Relaxed surfaces of Rb3Pd9Si2Ge4 (Cmcm)

Miller indices refer to the conventional cell with roughly a = 10.6 Å, b = 18.4 Å, c = 7.0 Å. A slab's termination, or an adsorbate's site, needn't be the most stable one. Unless it was free, the lattice is the bulk crystal's, which may come from another functional.

A (131) slab (40 Ge, 90 Pd, 30 Rb and 20 Si atoms), relaxed in r2SCAN with the first 42 atoms held:
180
Lattice="12.7348 0 0 0.594 12.731 0 0 0 37.2824" pbc="T T F"
Pd 2.114 0.169 16.3
Si 1.988 2.576 16.271
Pd 12.924 4.28 16.427
Pd 8.721 6.395 16.359
Ge 6.239 6.34 16.552
Ge 11.074 10.89 16.618
Rb 9.848 3.03 17.195
Rb 1.556 7.293 17.177
Rb 5.999 11.466 17.244
Si 4.973 3.93 17.695
Ge 0.925 12.063 17.851
Pd 0.534 1.823 18.04
Pd 7.126 8.064 18.115
Pd 11.344 5.934 18.167
Ge 9.609 7.869 18.16
Pd 2.518 4.03 18.262
Pd 2.816 10.395 18.262
Pd 9.183 10.395 18.262
Ge 8.163 0.191 18.364
Pd 6.428 2.125 18.358
Pd 11.24 12.726 18.409
Pd 4.503 6.236 18.484
Ge 4.706 8.728 18.673
Si 12.799 4.13 18.829
Rb 3.481 0.766 19.347
Rb 7.924 5.029 19.329
Rb 12.367 9.325 19.28
Ge 7.292 9.9 19.907
Ge 11.533 1.719 19.972
Pd 4.848 3.78 20.098
Pd 9.051 1.665 20.165
Pd 2.923 7.89 20.224
Si 3.049 5.483 20.253
Pd 0.594 6.044 20.381
Pd 0.891 12.41 20.381
Pd 7.258 12.41 20.381
Pd 11 4.199 20.538
Si 10.874 6.606 20.51
Pd 4.872 10.424 20.598
Pd 9.075 8.309 20.665
Ge 2.39 10.37 20.791
Ge 6.631 2.189 20.856
Rb 1.199 3.106 7.987
Rb 5.767 7.325 8.013
Pd 9.221 8.284 8.07
Rb 10.322 11.651 8.103
Ge 8.651 4.284 9.24
Si 0.494 8.565 9.36
Ge 4.942 12.671 9.391
Pd 1.901 0.13 9.663
Ge 3.751 4.835 9.699
Pd 3.9 2.36 9.908
Ge 12.225 0.751 9.967
Pd 10.333 2.528 9.985
Pd 6.236 4.658 9.992
Pd 8.318 6.71 10.034
Pd 1.999 6.783 9.981
Si 8.359 9.187 9.984
Rb 7.346 1.312 10.133
Pd 10.869 9.014 10.081
Pd 12.96 10.917 10.079
Pd 6.683 11.079 10.113
Rb 11.749 5.485 10.436
Rb 3.646 9.63 10.383
Ge 2.163 1.742 11.446
Pd 2.237 4.187 11.694
Pd 8.63 4.271 11.729
Pd 4.345 6.195 11.701
Pd 0.489 8.458 11.712
Pd 9.119 10.761 11.679
Pd 11.223 12.692 11.687
Ge 6.776 6.25 11.766
Pd 6.8 8.872 11.896
Si 11.536 10.314 11.892
Pd 4.26 0.086 12.048
Pd 12.533 2.406 12.064
Ge 10.02 2.326 12.366
Ge 2.023 6.698 12.441
Si 6.834 11.369 12.398
Rb 5.412 3.136 12.854
Rb 9.833 7.458 12.863
Rb 1.702 11.672 12.851
Ge 4.777 8.094 13.387
Si 9.19 12.59 13.395
Ge 0.654 4.05 13.749
Pd 10.917 4.144 13.788
Pd 5.08 10.512 13.774
Pd 2.397 1.933 13.927
Pd 12.876 6.56 14.15
Pd 2.356 8.694 14.115
Ge 12.587 9.05 14.143
Pd 10.853 10.956 14.101
Pd 8.298 2.199 14.206
Pd 6.516 6.483 14.172
Pd 6.169 0.167 14.302
Ge 8.441 4.745 14.308
Si 3.801 0.087 14.523
Rb 11.798 1.033 15.014
Rb 3.481 5.264 14.999
Rb 8.009 9.436 15.127
Ge 11.079 5.828 15.683
Ge 3.275 10.379 15.721
Pd 9.285 12.495 15.841
Pd 4.819 8.344 15.939
Pd 0.799 10.42 15.943
Pd 6.773 3.884 15.973
Si 6.972 1.501 16.116
Pd 4.496 1.953 16.052
Pd 11.154 8.317 16.107
Rb 1.515 2.813 21.495
Rb 6.03 7.09 21.505
Rb 10.407 11.387 21.461
Si 1.191 7.959 21.937
Ge 9.217 3.385 22.061
Pd 9.406 5.894 22.333
Ge 5.768 11.929 22.347
Pd 3.285 12.077 22.335
Pd 11.504 7.998 22.411
Pd 7.503 9.976 22.406
Ge 4.373 4.287 22.52
Pd 4.698 1.78 22.575
Pd 11.075 1.764 22.604
Pd 6.826 4.007 22.698
Pd 2.593 6.131 22.652
Pd 0.664 10.276 22.711
Ge 0.269 0.051 22.896
Si 9.063 8.267 23.069
Rb 3.982 9.092 23.615
Rb 7.783 0.806 23.696
Rb 12.306 4.888 23.663
Ge 2.786 1.119 24.077
Pd 1.01 7.785 24.343
Pd 2.97 3.545 24.411
Pd 5.197 5.643 24.44
Ge 7.706 5.611 24.356
Si 11.87 9.515 24.394
Pd 11.833 11.928 24.424
Pd 9.323 3.626 24.555
Pd 7.183 8.176 24.734
Pd 9.389 10.222 24.721
Si 6.957 10.576 24.692
Pd 5.212 12.377 24.829
Pd 0.491 1.799 24.874
Ge 10.808 1.621 25.14
Ge 2.702 6 25.196
Rb 1.996 11.211 25.849
Rb 10.161 7.143 25.919
Ge 5.234 7.4 26.219
Si 10.115 12.133 26.17
Rb 5.806 2.867 26.317
Pd 5.486 9.901 26.416
Ge 1.461 3.431 26.498
Pd 7.674 11.899 26.507
Pd 2.935 1.387 26.608
Pd 11.683 3.474 26.63
Ge 0.42 8.312 26.691
Pd 7.136 5.953 26.845
Pd 11.453 10.243 26.772
Pd 0.718 5.811 26.921
Pd 9.138 1.695 27.03
Ge 9.244 4.192 27.043
Pd 2.85 7.869 26.965
Si 5.188 12.207 27.144
Ge 11.546 5.209 28.451
Pd 9.891 11.876 28.481
Pd 5.153 7.146 28.593
Pd 11.784 7.651 28.578
Pd 3.65 11.09 28.564
Pd 1.156 9.526 28.666
Rb 12.398 0.771 28.8
Pd 9.218 5.926 28.829
Si 3.52 0.741 28.887
Si 7.847 1.015 28.87
Pd 7.915 3.365 28.9
Pd 5.802 0.016 29.066
Ge 3.431 8.753 29.232
Rb 7.715 9.282 29.152
Ge 11.413 10.033 29.218
Ge 6.776 5.5 29.276
Rb 2.999 4.703 29.469

A (111) slab (16 Ge, 36 Pd, 12 Rb and 8 Si atoms), relaxed in r2SCAN with the first 28 atoms held:
72
Lattice="10.6497 0 0 -5.3128 11.5736 0 0 0 26.5642" pbc="T T F"
Pd 0.012 3.104 11.405
Pd -2.644 8.89 11.405
Pd 2.681 8.89 11.405
Ge -1.44 11.092 11.93
Rb 5.377 11.187 11.858
Si 1.513 11.055 11.958
Pd 2.716 1.719 12.08
Pd 7.956 1.601 12.152
Pd 5.223 7.873 12.57
Rb 5.327 4.158 12.802
Ge 1.86 3.989 12.93
Pd 2.718 6.344 12.945
Ge 8.816 3.905 12.994
Pd -2.692 6.243 13.039
Pd 5.451 0.83 13.525
Rb -0.036 8.702 13.746
Ge -3.382 8.589 13.832
Si 3.297 8.59 13.831
Pd 0.012 5.221 14.192
Pd -2.644 11.008 14.192
Pd 2.681 11.008 14.192
Rb 0.06 1.74 14.638
Ge 3.406 1.853 14.552
Si 7.377 1.852 14.553
Pd 5.223 9.612 14.859
Pd 2.716 4.199 15.345
Pd 7.956 4.098 15.439
Ge 1.858 6.537 15.39
Rb 0.007 4.327 7.272
Rb 5.356 9.013 8.001
Rb 5.362 1.295 8.19
Pd 0.113 8.174 8.152
Ge 7.359 4.381 8.284
Si 3.277 4.406 8.382
Pd -2.673 6.799 8.92
Ge -1.949 9.187 8.918
Pd 2.761 6.838 8.957
Si 2.012 9.136 9.037
Pd 0.052 1.299 9.131
Pd 5.282 5.208 9.312
Ge 2.142 2.343 9.672
Ge 8.59 2.249 9.76
Pd -2.553 11.457 9.802
Pd 2.592 11.358 9.88
Pd 0.091 9.889 10.332
Pd 7.881 4.463 10.787
Pd 2.819 4.574 10.77
Rb -0.014 6.433 10.894
Si 3.956 6.703 10.905
Ge 6.729 6.704 10.929
Ge -1.817 6.432 15.405
Pd 5.44 2.631 15.778
Rb 5.337 6.407 15.755
Pd 2.66 8.831 16.174
Pd -2.646 8.699 16.27
Si 3.763 10.952 16.418
Ge -3.721 10.925 16.454
Pd 2.618 1.624 16.826
Pd 8.026 1.553 16.777
Pd -0.006 7.354 16.925
Rb -0.037 11.173 17.35
Si 6.829 3.72 17.521
Ge 3.856 3.752 17.58
Pd -2.645 5.835 17.608
Pd 2.613 5.931 17.588
Pd -0.067 0.33 17.872
Rb 0.007 3.881 18.255
Ge -1.837 8.003 18.543
Ge 1.835 8.108 18.461
Pd 2.981 10.287 18.477
Pd -3 10.149 18.589
Rb 5.3 7.727 19.344

A (221) slab (24 Ge, 54 Pd, 18 Rb and 12 Si atoms), relaxed in r2SCAN with the first 42 atoms held:
108
Lattice="10.6497 0 0 -5.3128 16.7628 0 0 0 27.2495" pbc="T T F"
Rb 5.377 12.841 11.463
Si 1.513 12.75 11.601
Ge -1.44 12.775 11.562
Pd 0.012 2.143 11.799
Pd -2.644 10.524 11.799
Pd 2.681 10.524 11.799
Si 3.849 8.299 11.997
Ge 6.801 8.273 12.036
Rb -0.016 8.207 12.135
Ge 1.858 3.782 12.492
Pd 2.718 6.235 12.519
Ge 8.814 3.725 12.579
Pd 7.958 6.148 12.626
Pd 0.138 14.543 12.63
Rb 5.347 3.608 12.757
Pd 2.716 1.563 13.226
Pd 5.223 9.953 13.237
Pd 7.956 1.498 13.348
Ge -1.907 15.849 13.259
Si 2.064 15.849 13.26
Rb 5.397 15.771 13.378
Pd 0.012 5.067 13.724
Pd -2.644 13.448 13.724
Pd 2.681 13.448 13.724
Pd 2.718 8.636 14.099
Rb -0.036 11.125 14.07
Pd 5.451 0.181 14.21
Pd -2.692 8.571 14.221
Ge -3.382 11.047 14.188
Si 3.297 11.048 14.187
Rb 5.327 6.526 14.691
Pd 2.716 3.986 14.821
Pd 5.223 12.354 14.817
Pd 7.956 3.899 14.929
Ge 1.86 6.409 14.868
Ge -1.834 6.351 14.956
Rb 0.04 1.926 15.312
Ge 3.873 1.861 15.411
Si 6.825 1.835 15.45
Pd 0.012 7.991 15.648
Pd -2.644 16.372 15.648
Pd 2.681 16.372 15.648
Rb -0.032 1.605 7.58
Rb 0.046 13.769 7.809
Pd 7.626 4.24 8.109
Pd 3.017 4.346 8.15
Ge 6.601 2.057 8.242
Si 4.009 2.2 8.343
Pd 5.4 13.268 8.31
Rb 5.358 9.377 8.425
Ge -3.326 14.619 8.617
Ge 3.416 14.493 8.717
Pd 7.971 0.082 8.934
Pd 2.736 0.228 8.861
Pd 0.114 8.767 8.914
Ge -1.94 9.992 9.308
Si 2.021 9.942 9.446
Pd -2.575 12.378 9.46
Pd 5.29 4.001 9.629
Rb -0.01 5.199 9.591
Pd 2.603 12.289 9.561
Pd 5.332 15.857 9.938
Pd 2.726 7.72 10.05
Pd 8.017 7.736 10.045
Si 3.334 5.228 10.306
Ge 7.317 5.288 10.263
Pd 7.944 2.63 10.399
Pd 2.717 2.674 10.361
Pd 0.097 11.11 10.422
Rb 5.335 0.312 10.758
Pd 5.247 6.514 10.99
Pd -2.613 14.858 10.991
Ge 1.789 0.507 11.072
Ge 8.869 0.488 11.138
Pd 2.644 14.782 11.098
Ge -3.875 14.092 15.858
Si 3.879 14.134 15.853
Rb -0.008 14.36 16.24
Ge 1.818 9.589 16.31
Pd 2.699 12.127 16.336
Ge -1.771 9.562 16.382
Pd -2.654 12.03 16.428
Pd 5.42 3.654 16.52
Rb 5.29 9.701 16.513
Pd 5.289 15.803 17.008
Si 7.358 4.933 17.107
Pd 2.786 7.425 17.139
Ge 3.381 4.926 17.242
Pd 7.966 7.332 17.243
Pd 7.968 2.431 17.37
Pd 2.678 2.47 17.39
Pd 0.033 11.074 17.476
Pd 2.862 14.575 17.901
Si 8.677 0.2 18.003
Pd 5.475 6.154 17.965
Pd -2.828 14.495 17.973
Ge 1.994 0.181 18.117
Rb 0.048 5.05 18.063
Pd -0.065 1.4 18.506
Pd -2.723 9.972 18.545
Pd 2.689 10.045 18.488
Ge -1.807 12.359 18.736
Ge 1.853 12.423 18.669
Si 6.477 8.169 18.932
Rb 5.336 1.02 19.089
Ge 4.009 8.074 19.276
Rb 5.332 12.684 19.452
Rb 0.053 9.112 20.191

A (130) slab (16 Ge, 36 Pd, 12 Rb and 8 Si atoms), relaxed in r2SCAN with the first 30 atoms held:
72
Lattice="7.0011 0 0 0 18.4319 0 0 0 25.208" pbc="T T F"
Pd 0 4.59 10.73
Pd 3.501 4.59 10.73
Pd 0.313 7.55 10.69
Pd 3.187 7.55 10.69
Pd 3.8 10.709 10.687
Pd 6.701 10.709 10.687
Pd 0 13.806 10.73
Pd 3.501 13.806 10.73
Pd 3.814 1.631 10.771
Pd 6.688 1.631 10.771
Pd 0.3 16.904 10.774
Pd 3.201 16.904 10.774
Si 1.75 2.885 11.349
Ge 5.251 8.877 11.547
Ge 1.75 9.418 11.545
Ge 5.251 15.516 11.465
Si 5.251 3.203 11.9
Ge 1.75 15.244 11.933
Pd 0.313 3.079 13.275
Pd 3.187 3.079 13.275
Rb 1.75 12.244 13.341
Rb 1.75 6.149 13.425
Rb 5.251 6.16 13.445
Pd 0 9.202 13.393
Pd 3.501 9.202 13.393
Rb 5.251 12.255 13.361
Rb 1.75 18.424 13.403
Rb 5.251 18.412 13.383
Pd 3.814 15.325 13.511
Pd 6.688 15.325 13.511
Rb 1.75 3.111 7.513
Rb 5.251 15.335 7.643
Rb 5.251 9.317 7.743
Rb 1.75 9.044 7.802
Rb 5.251 3.006 8.037
Rb 1.75 15.39 8.094
Pd 0.291 12.257 8.158
Pd 3.21 12.257 8.158
Pd 0.089 0.026 8.26
Pd 3.411 0.026 8.26
Pd 3.757 6.099 8.29
Pd 6.744 6.099 8.29
Si 1.75 5.959 9.527
Ge 5.251 12.379 9.469
Ge 5.251 18.176 9.809
Ge 1.75 0.373 9.943
Ge 1.75 12.052 10.042
Si 5.251 6.336 10.069
Ge 5.251 3.033 14.804
Si 1.75 15.315 14.78
Ge 1.75 9.543 15.33
Ge 1.75 3.029 15.393
Ge 5.251 9.028 15.359
Si 5.251 15.333 15.501
Pd 3.794 1.439 16.098
Pd 6.708 1.439 16.098
Pd 3.791 4.582 16.108
Pd 6.71 4.582 16.108
Pd 0.312 13.809 16.072
Pd 3.189 13.809 16.072
Pd 0.301 16.757 16.075
Pd 3.2 16.757 16.075
Pd 0.333 7.687 16.173
Pd 3.167 7.687 16.173
Pd 3.838 10.964 16.186
Pd 6.664 10.964 16.186
Si 1.75 11.939 16.537
Si 5.251 12.837 16.562
Ge 1.75 0.255 16.69
Ge 1.75 5.766 16.733
Ge 5.251 6.514 16.708
Ge 5.251 17.961 16.704
